Relaxed structures: NiZnC6N6

In NiZnC6N6, every C atom was replaced by Si or Ge. Each began in the structure of NiZnC6N6, and the atoms and the lattice relaxed within its symmetry.

NiZnC6N6 (Fm-3m), relaxed in HSE06 (VASP):
{"group": "Fm-3m", "cell": {"a": 10.305}, "sites": [["C", "24e", 0, 0, 0.3193], ["N", "24e", 0, 0, 0.2076], ["Ni", "4b", 0, 0, 0.5], ["Zn", "4a", 0, 0, 0]]}

NiZnC6N6 (Fm-3m), relaxed in r2SCAN (VASP):
{"group": "Fm-3m", "cell": {"a": 10.285}, "sites": [["C", "24e", 0, 0, 0.3185], ["N", "24e", 0, 0, 0.206], ["Ni", "4b", 0, 0, 0.5], ["Zn", "4a", 0, 0, 0]]}

NiZnSi6N6 (Fm-3m), unstable to distortion according to a learned potential, relaxed in PBEsol (VASP):
{"group": "Fm-3m", "cell": {"a": 11.671}, "sites": [["N", "24e", 0, 0, 0.1759], ["Ni", "4b", 0, 0, 0.5], ["Si", "24e", 0, 0, 0.3101], ["Zn", "4a", 0, 0, 0]]}

NiZnSi6N6 (Fm-3m), unstable to distortion according to a learned potential, relaxed in r2SCAN (VASP):
{"group": "Fm-3m", "cell": {"a": 11.693}, "sites": [["N", "24e", 0, 0, 0.1773], ["Ni", "4b", 0, 0, 0.5], ["Si", "24e", 0, 0, 0.3104], ["Zn", "4a", 0, 0, 0]]}

NiZnGe6N6 (Fm-3m), unstable to distortion according to a learned potential, relaxed in PBEsol (VASP):
{"group": "Fm-3m", "cell": {"a": 11.975}, "sites": [["Ge", "24e", 0, 0, 0.3079], ["N", "24e", 0, 0, 0.1713], ["Ni", "4b", 0, 0, 0.5], ["Zn", "4a", 0, 0, 0]]}

NiZnGe6N6 (Fm-3m), unstable to distortion according to a learned potential, relaxed in r2SCAN (VASP):
{"group": "Fm-3m", "cell": {"a": 12.022}, "sites": [["Ge", "24e", 0, 0, 0.3079], ["N", "24e", 0, 0, 0.1722], ["Ni", "4b", 0, 0, 0.5], ["Zn", "4a", 0, 0, 0]]}
